Relaxed surfaces of WSiO5 (I4/m)

Miller indices refer to the conventional cell with roughly a = 10.7 Å, c = 6.6 Å. A slab's termination, or an adsorbate's site, needn't be the most stable one. Unless it was free, the lattice is the bulk crystal's, which may come from another functional.

A (110) slab (40 O, 8 Si and 8 W atoms), relaxed in r2SCAN+rVV10:
56
Lattice="6.5317 0 0 3.2658 7.5945 0 0 0 30.4482" pbc="T T F"
O 6.532 5.721 7.297
W 6.532 5.503 8.976
O 6.532 3.627 9.119
O 4.619 5.574 9.072
O 8.444 5.574 9.072
O 6.532 7.465 9.474
O 1.404 1.588 9.67
O 5.128 1.588 9.67
Si 3.266 5.145 9.8
O 3.266 3.492 9.911
W 3.266 1.584 9.996
Si 6.532 2.33 10.082
O 6.532 5.268 11.104
O 3.266 5.979 11.218
O 6.532 2.344 11.703
O 3.266 1.509 11.776
Si 6.532 5.411 12.67
O 3.266 4.084 12.854
Si 3.266 2.523 13.136
W 3.266 6.061 13.067
O 5.158 6.126 13.175
O 7.905 6.126 13.175
O 6.532 0.273 13.293
O 6.532 4.025 13.599
W 6.532 2.185 13.673
O 1.897 2.069 13.818
O 4.635 2.069 13.818
O 3.266 5.633 14.969
O 6.532 1.961 15.479
O 5.163 5.525 16.63
O 7.901 5.525 16.63
O 3.266 3.57 16.85
W 3.266 5.409 16.776
O 3.266 7.321 17.156
O 1.892 1.469 17.274
O 4.639 1.469 17.274
Si 6.532 5.072 17.312
W 6.532 1.534 17.381
O 6.532 3.511 17.594
Si 3.266 2.183 17.778
O 3.266 5.251 18.745
O 6.532 6.085 18.672
O 6.532 1.616 19.23
O 3.266 2.327 19.344
Si 3.266 5.264 20.366
O 6.532 4.103 20.537
W 6.532 6.011 20.452
Si 6.532 2.45 20.648
O 4.67 6.007 20.779
O 8.394 6.007 20.779
O 3.266 0.13 20.974
O 3.266 3.968 21.329
O 1.353 2.021 21.376
O 5.178 2.021 21.376
W 3.266 2.092 21.473
O 3.266 1.873 23.151

A (301) slab (80 O, 16 Si and 16 W atoms), relaxed in r2SCAN+rVV10 with the first 42 atoms held:
112
Lattice="10.7403 0 0 5.3702 11.1727 0 0 0 28.365" pbc="T T F"
W 11.176 9.627 11.778
O 11.973 5.832 11.908
O 11.544 1.988 12.124
O 2.871 3.569 12.088
W 7.998 5.654 12.231
O 9.019 1.911 12.266
O 5.812 0.179 12.577
O 15.669 10.711 12.648
W 2.743 5.236 12.994
O 12.461 8.979 12.959
O 7.87 7.321 13.137
O 9.936 8.902 13.101
O 9.507 5.059 13.318
W 10.305 1.263 13.448
O 6.919 4.877 13.649
O 5.812 2.58 13.893
O 13.611 6.896 13.912
Si 5.582 0.986 13.954
O 4.189 4.701 13.971
Si 8.69 8.411 13.997
O 12.135 4.618 14.122
O 3.975 0.827 14.243
O 1.182 0.744 14.394
Si 10.528 4.459 14.411
Si 12.791 8.207 14.368
O 10.299 2.865 14.472
O 7.87 9.721 14.453
O 9.192 0.568 14.716
W 5.805 4.182 14.917
O 6.603 0.387 15.047
O 13.611 9.297 15.228
O 11.544 7.716 15.264
W 2.628 0.209 15.371
O 9.019 7.638 15.406
O 5.812 5.907 15.716
O 10.299 5.266 15.788
O 7.091 3.534 16.099
W 13.483 10.964 16.134
O 4.566 3.457 16.241
O 2.5 1.876 16.277
O 9.507 10.786 16.457
W 10.305 6.991 16.587
O 2.356 4.79 7.469
O 11.05 2.839 7.737
O 6.45 0.466 7.837
O 9.271 0.86 8.21
O 13.607 9.569 8.191
O 8.318 10.443 8.444
W 11.926 4.251 8.55
Si 10.515 1.666 8.841
W 7.668 0.08 8.924
O 5.245 8.02 9.012
O 5.002 5.27 9.248
Si 14.531 8.75 9.24
O 11.145 5.716 9.344
O 0.985 0.824 9.433
O 9.906 2.744 9.942
O 1.958 3.358 9.872
O 13.838 7.443 9.881
O 7.59 1.596 10.085
W 7.988 10.827 10.061
W 4.895 6.599 10.313
O 14.864 10.015 10.281
O 12.153 10.339 10.375
O 3.13 1.304 10.828
Si 10.961 6.453 10.831
O 11.161 8.04 10.764
Si 8.575 2.592 10.875
O 6.728 9.813 10.916
O 9.483 10.098 10.853
O 9.371 6.262 11.105
O 6.631 6.18 11.159
Si 2.104 2.45 11.296
O 7.952 3.999 11.271
Si 5.188 9.615 11.491
O 3.846 5.81 11.61
O 5.032 8.089 11.816
O 5.708 8.528 16.549
O 6.894 10.808 16.755
Si 5.552 7.003 16.874
O 8.159 1.446 17.094
Si 3.266 2.995 17.069
O 14.85 10.438 17.206
O 12.109 10.356 17.26
O 4.013 6.804 17.449
Si 7.535 2.853 17.49
O 2.24 4.141 17.537
O 11.998 6.519 17.512
Si 10.519 10.165 17.534
O 10.32 8.578 17.601
O 9.328 6.278 17.99
O 6.617 6.602 18.084
W 5.845 10.019 18.052
O 8.521 3.849 18.28
W 13.492 5.791 18.304
O 6.204 2.701 18.423
O 3.412 2.087 18.493
O 7.643 9.175 18.484
O 4.385 4.621 18.932
O 10.336 10.901 19.021
O 0.368 0.175 19.117
Si 6.95 7.868 19.125
W 8.443 5.365 19.441
O 5.495 8.598 19.353
Si 5.595 3.779 19.524
W 4.185 1.194 19.815
O 13.163 6.175 19.921
O 6.839 4.585 20.155
O 7.873 7.048 20.174
O 9.66 4.979 20.528
O 5.06 2.606 20.628
O 3.015 0.655 20.896
